Relaxed structures from a DFT study of these cases:
- tricarbonyl(trimethylenemethane)ruthenium adsorbed on a full inhibitor layer of methanesulfonic acid (bound by MeSO3H + OH* → CH3SO3* + H2O; 0.7 per nm²) on methylated amorphous SiO2 (a model of SiOCH), with 2.8 Si-CH3 and 1.4 OH per nm²
- the reaction Ru(tmm)(CO)3 → Ru(tmm)(CO)2* + CO (Ru(tmm)(CO)3 = tricarbonyl(trimethylenemethane)ruthenium) at a full inhibitor layer of methanesulfonic acid (bound by MeSO3H + OH* → CH3SO3* + H2O; 0.7 per nm²) on methylated amorphous SiO2 (a model of SiOCH), with 2.8 Si-CH3 and 1.4 OH per nm²
- the reaction [CH3O3S]* + Ru(tmm)(CO)3 → [CH3O3S]Ru(tmm)(CO)2* + CO (Ru(tmm)(CO)3 = tricarbonyl(trimethylenemethane)ruthenium) at a full inhibitor layer of methanesulfonic acid (bound by MeSO3H + OH* → CH3SO3* + H2O; 0.7 per nm²) on methylated amorphous SiO2 (a model of SiOCH), with 2.8 Si-CH3 and 1.4 OH per nm²
- the reaction O-H* + Ru(tmm)(CO)3 → O-Ru(CO)3(tmm·H)* (Ru(tmm)(CO)3 = tricarbonyl(trimethylenemethane)ruthenium) at a full inhibitor layer of methanesulfonic acid (bound by MeSO3H + OH* → CH3SO3* + H2O; 0.7 per nm²) on methylated amorphous SiO2 (a model of SiOCH), with 2.8 Si-CH3 and 1.4 OH per nm²

They can include metastable forms and reference structures, such as a clean host or a free molecule. Learned potentials proposed many of the starting structures, and made any amorphous part.

A slab (C5H22O58SSi29), relaxed in r2SCAN+rVV10 with the first 34 atoms held:
115
Lattice="12.0481 0 0 -0.1842 12.0409 0 0 0 25" pbc="T T F"
H 6.495 8.504 6
H 1.397 2.37 6.221
H 5.891 4.253 6.189
H 11.44 11.547 6.235
O 0.269 11.591 6.618
O 0.771 2.226 6.933
O 8.161 3.645 7.092
H 10.633 4.226 7.212
Si 6.606 3.958 7.436
Si 6.571 8.685 7.449
Si 0.771 0.764 7.654
O 7.192 10.182 7.744
H 2.94 4.14 7.884
Si 9.444 3.98 8.027
O 5.941 2.668 8.148
O 7.549 7.546 8.092
O 5.076 8.57 8.086
O 2.237 0.405 8.21
O 6.488 5.182 8.481
O 9.145 0.083 8.704
O 11.695 0.874 8.784
O 9.067 5.368 8.81
O 3.884 10.753 8.875
O 9.703 2.679 8.951
Si 7.654 6.183 8.968
Si 7.948 10.878 9.001
Si 3.326 0.06 9.347
Si 10.2 1.178 9.301
Si 4.285 9.267 9.312
O 8.806 9.659 9.647
O 2.968 8.441 9.835
O 6.863 11.426 10.101
O 5.329 9.28 10.562
O 2.308 11.819 10.685
Si 3.018 4.299 9.33
O 3.008 5.893 9.47
O 4.47 1.166 9.662
Si 5.365 2.515 9.666
O 4.388 3.749 9.989
O 1.812 3.585 10.15
O 7.304 6.463 10.514
Si 2.845 7.024 10.583
O 6.541 2.628 10.796
O 10.322 1.089 10.905
Si 9.2 9.485 11.218
O 1.401 6.779 11.286
O 11.73 3.258 11.531
O 10.674 10.03 11.513
O 4.133 7.033 11.583
Si 1.302 3.307 11.663
O 9.016 7.969 11.718
Si 7.088 11.475 11.715
Si 10.464 2.343 11.916
O 9.039 3.163 11.869
Si 7.673 7.091 11.949
Si 4.971 8.4 11.917
Si 7.574 2.42 12.028
Si 2.001 0.277 12.137
O 7.937 0.856 12.061
O 8.167 10.354 12.097
O 1.96 1.919 12.229
O 0.302 11.84 12.337
O 6.411 7.963 12.516
O 1.676 4.562 12.648
O 5.856 11.294 12.741
Si 1.139 6.112 12.75
Si 11.436 10.611 12.817
O 3.997 9.259 12.864
O 7.996 5.954 13.024
O 0.281 9.367 13.315
O 2.727 11.593 13.259
O 10.763 1.837 13.416
O 11.677 6.106 13.351
O 7.045 2.784 13.517
H 9.208 3.906 13.737
O 1.909 7.15 13.74
O 10.368 11.269 13.883
Si 3.354 10.263 13.967
Si 1.138 8.469 14.365
Si 5.946 11.278 14.408
Si 10.251 0.717 14.458
O 9.141 4.277 14.627
Si 8.481 5.776 14.571
H 7.037 9.156 14.728
H 8.264 10.411 14.716
O 8.729 1.046 14.814
H 1.334 2.082 14.838
O 6.181 0.767 14.918
Si 7.329 1.906 14.899
Si 11.28 6.483 14.928
O 9.69 6.813 14.942
O 2.325 9.416 14.883
O 4.522 10.735 14.953
C 7.26 10.174 15.054
H 6.204 5.486 15.422
O 0.048 7.841 15.381
O 0.646 11.424 15.559
C 7.078 6.07 15.715
H 6.802 7.126 15.675
H 11.375 4.174 15.761
O 11.055 0.979 15.881
C 1.451 1.885 15.902
H 2.479 1.597 16.12
H 0.838 5.069 16.069
C 11.795 5.131 16.064
H 7.239 10.195 16.147
S 0.448 0.51 16.358
H 1.154 2.743 16.499
C 7.198 2.802 16.49
H 6.29 3.402 16.54
H 8.057 3.433 16.698
H 7.329 5.835 16.75
H 11.476 5.342 17.087
H 7.13 2.038 17.268
O 0.397 0.407 17.776

A slab (C12H28O61RuSSi29), relaxed in r2SCAN+rVV10 with the first 34 atoms held:
132
Lattice="12.0481 0 0 -0.1842 12.0409 0 0 0 30" pbc="T T F"
H 6.495 8.504 6
H 1.397 2.37 6.221
H 5.891 4.253 6.189
H 11.44 11.547 6.235
O 0.269 11.591 6.618
O 0.771 2.226 6.933
O 8.161 3.645 7.092
H 10.633 4.226 7.212
Si 6.606 3.958 7.436
Si 6.571 8.685 7.449
Si 0.771 0.764 7.654
O 7.192 10.182 7.744
H 2.94 4.14 7.884
Si 9.444 3.98 8.027
O 5.941 2.668 8.148
O 7.549 7.546 8.092
O 5.076 8.57 8.086
O 2.237 0.405 8.21
O 6.488 5.182 8.481
O 9.145 0.083 8.704
O 11.695 0.874 8.784
O 9.067 5.368 8.81
O 3.884 10.753 8.875
O 9.703 2.679 8.951
Si 7.654 6.183 8.968
Si 7.948 10.878 9.001
Si 3.326 0.06 9.346
Si 10.2 1.178 9.301
Si 4.285 9.267 9.312
O 8.806 9.659 9.647
O 2.968 8.441 9.835
O 6.863 11.426 10.101
O 5.329 9.28 10.562
O 2.308 11.819 10.685
Si 3.014 4.301 9.33
O 3.01 5.895 9.469
O 4.471 1.165 9.664
Si 5.365 2.516 9.668
O 4.381 3.745 9.99
O 1.8 3.598 10.15
O 7.302 6.472 10.512
Si 2.849 7.024 10.585
O 6.542 2.635 10.797
O 10.334 1.096 10.905
Si 9.191 9.485 11.221
O 1.412 6.782 11.299
O 10.657 10.057 11.514
O 11.738 3.262 11.565
O 4.137 7.034 11.584
Si 1.312 3.32 11.67
O 9.013 7.97 11.724
Si 7.085 11.475 11.716
Si 10.471 2.339 11.931
O 9.044 3.157 11.884
Si 4.967 8.404 11.92
O 7.941 0.855 12.041
Si 7.574 2.417 12.031
Si 7.665 7.091 11.953
Si 2.01 0.292 12.126
O 8.163 10.356 12.103
O 1.977 1.928 12.215
O 0.313 11.85 12.347
O 6.408 7.976 12.518
O 1.713 4.568 12.651
O 5.858 11.295 12.749
Si 1.169 6.115 12.768
Si 11.447 10.61 12.807
O 3.974 9.258 12.86
O 7.965 5.944 13.021
O 0.298 9.363 13.272
O 2.733 11.619 13.26
O 10.766 1.811 13.427
O 11.712 6.084 13.367
O 7.037 2.76 13.52
H 9.208 3.916 13.711
O 1.934 7.173 13.749
Si 3.348 10.275 13.96
O 10.457 11.255 13.956
Si 1.134 8.479 14.356
Si 5.951 11.266 14.419
Si 10.248 0.705 14.479
H 1.402 1.067 14.622
O 9.136 4.268 14.608
Si 8.476 5.769 14.565
H 8.262 10.367 14.72
O 8.706 0.986 14.771
H 7.013 9.134 14.769
O 6.168 0.754 14.937
Si 7.328 1.882 14.901
Si 11.273 6.485 14.93
O 9.689 6.813 14.878
O 2.263 9.501 14.882
O 4.52 10.719 14.948
C 7.256 10.155 15.07
O 0.025 7.863 15.346
H 1.179 2.639 15.456
H 6.213 5.501 15.476
C 1.445 1.59 15.571
C 7.107 6.065 15.747
H 6.853 7.127 15.738
O 10.972 1.034 15.929
H 11.339 4.208 15.871
H 2.429 1.471 16.022
C 11.766 5.178 16.124
H 0.809 5.104 16.165
H 7.25 10.192 16.162
C 7.255 2.774 16.496
H 6.37 3.407 16.565
S 0.298 0.849 16.672
H 8.138 3.375 16.688
O 0.399 11.472 16.725
H 7.389 5.813 16.769
H 11.432 5.446 17.129
H 7.174 2.012 17.275
O 9.6 8.546 17.401
C 10.533 9.142 17.73
C 3.518 11.726 17.688
O 2.024 7.961 17.752
O 0.22 1.604 17.873
C 1.252 8.791 17.967
O 4.081 10.866 18.147
Ru -0.054 10.036 18.498
H 11.035 0.382 19.626
H 1.466 0.138 19.836
C 10.766 11.369 19.854
H 9.77 10.991 20.05
C 1.129 11.133 20.074
H 1.987 10.589 20.448
C 11.873 10.699 20.449
C 11.73 9.261 20.475
H 10.748 8.845 20.671
H 0.514 8.667 20.835

A slab (C11H28O60RuSSi29), relaxed in r2SCAN+rVV10 with the first 34 atoms held:
130
Lattice="12.0481 0 0 -0.1842 12.0409 0 0 0 30" pbc="T T F"
H 6.495 8.504 6
H 1.397 2.37 6.221
H 5.891 4.253 6.189
H 11.44 11.547 6.235
O 0.269 11.591 6.618
O 0.771 2.226 6.933
O 8.161 3.645 7.092
H 10.633 4.226 7.212
Si 6.606 3.958 7.436
Si 6.571 8.685 7.449
Si 0.771 0.764 7.654
O 7.192 10.182 7.744
H 2.94 4.14 7.884
Si 9.444 3.98 8.027
O 5.941 2.668 8.148
O 7.549 7.546 8.092
O 5.076 8.57 8.086
O 2.237 0.405 8.21
O 6.488 5.182 8.481
O 9.145 0.083 8.704
O 11.695 0.874 8.784
O 9.067 5.368 8.81
O 3.884 10.753 8.875
O 9.703 2.679 8.951
Si 7.654 6.183 8.968
Si 7.948 10.878 9.001
Si 3.326 0.06 9.346
Si 10.2 1.178 9.301
Si 4.285 9.267 9.312
O 8.806 9.659 9.647
O 2.968 8.441 9.835
O 6.863 11.426 10.101
O 5.329 9.28 10.562
O 2.308 11.819 10.685
Si 3.019 4.301 9.331
O 3.01 5.895 9.476
O 4.471 1.165 9.662
Si 5.368 2.513 9.672
O 4.389 3.748 9.989
O 1.807 3.597 10.149
O 7.297 6.467 10.512
Si 2.848 7.027 10.588
O 6.53 2.614 10.824
O 10.331 1.092 10.901
Si 9.199 9.47 11.211
O 1.411 6.796 11.305
O 11.73 3.276 11.539
O 10.681 10.017 11.468
O 4.134 7.038 11.589
Si 1.304 3.325 11.667
O 9.014 7.958 11.718
Si 7.098 11.465 11.717
Si 10.465 2.353 11.904
O 9.036 3.163 11.851
Si 4.968 8.407 11.922
Si 7.584 2.405 12.044
Si 7.665 7.085 11.953
Si 2.003 0.3 12.128
O 7.954 0.841 12.065
O 8.182 10.349 12.097
O 1.961 1.933 12.214
O 0.307 11.842 12.319
O 6.409 7.973 12.517
O 1.698 4.577 12.645
Si 1.164 6.124 12.77
Si 11.453 10.591 12.759
O 5.874 11.274 12.753
O 3.975 9.26 12.868
O 7.971 5.942 13.023
O 0.316 9.36 13.249
O 2.725 11.627 13.265
O 10.749 1.82 13.393
O 11.707 6.115 13.369
O 7.108 2.735 13.559
H 9.234 3.92 13.737
O 1.938 7.175 13.758
O 10.42 11.222 13.872
Si 3.353 10.29 13.957
Si 1.137 8.485 14.347
Si 10.314 0.679 14.433
Si 5.975 11.238 14.422
O 9.167 4.291 14.626
Si 8.481 5.78 14.57
H 7.059 9.093 14.693
H 8.278 10.356 14.77
O 8.814 0.987 14.886
Si 7.407 1.857 14.94
Si 11.268 6.508 14.934
O 9.682 6.842 14.882
O 2.255 9.522 14.886
O 4.524 10.736 14.948
O 6.261 0.715 14.951
C 7.263 10.099 15.061
O 0.022 7.893 15.348
H 6.211 5.467 15.42
O 11.368 0.956 15.689
C 7.085 6.044 15.727
H 6.81 7.101 15.725
H 11.435 4.213 15.812
C 11.775 5.2 16.12
H 0.816 5.194 16.214
H 7.21 10.081 16.153
H 1.345 11.449 16.385
C 7.289 2.763 16.524
H 6.388 3.374 16.572
H 8.156 3.387 16.722
H 7.347 5.784 16.751
H 1.696 1.099 16.985
S 11.544 0.329 17.115
H 11.364 5.412 17.11
O 10.714 11.068 17.082
C 1.242 0.125 17.153
H 7.218 2.007 17.31
O 9.233 7.344 17.877
O 1.573 8.292 18.032
O 11.126 1.282 18.087
H 1.304 11.781 18.141
C 9.898 8.245 18.153
C 0.572 8.814 18.266
Ru 11.008 9.594 18.843
H 9.287 11.579 19.945
H 11.899 0.028 20.15
C 9.498 10.55 20.217
C 11.877 11.019 20.366
H 8.647 9.925 20.452
H 0.813 10.746 20.726
C 11.044 8.818 20.84
C 10.762 10.234 20.788
H 10.231 8.139 21.07
H -0.027 8.499 21.183
